Relaxed structures from a DFT study of gaseous LuS; name: lutetium monosulfide

They can include metastable forms and fragments. An ion may have rearranged or come apart. Learned potentials proposed many of the starting structures.

The neutral form of LuS (1 Lu and 1 S atoms, doublet), relaxed in ωB97X-D3(BJ):
2
pbc="F F F"
Lu 0.878 -0.293 -0.628
S -0.878 0.293 0.628

The cation of LuS (1 Lu and 1 S atoms, charge +1, singlet), relaxed in ωB97X-D3(BJ):
2
pbc="F F F"
Lu 0.864 -0.257 -0.607
S -0.864 0.257 0.607

The anion of LuS (1 Lu and 1 S atoms, charge -1, singlet), relaxed in ωB97X-D3(BJ):
2
pbc="F F F"
Lu 0.919 -0.274 -0.646
S -0.919 0.274 0.646
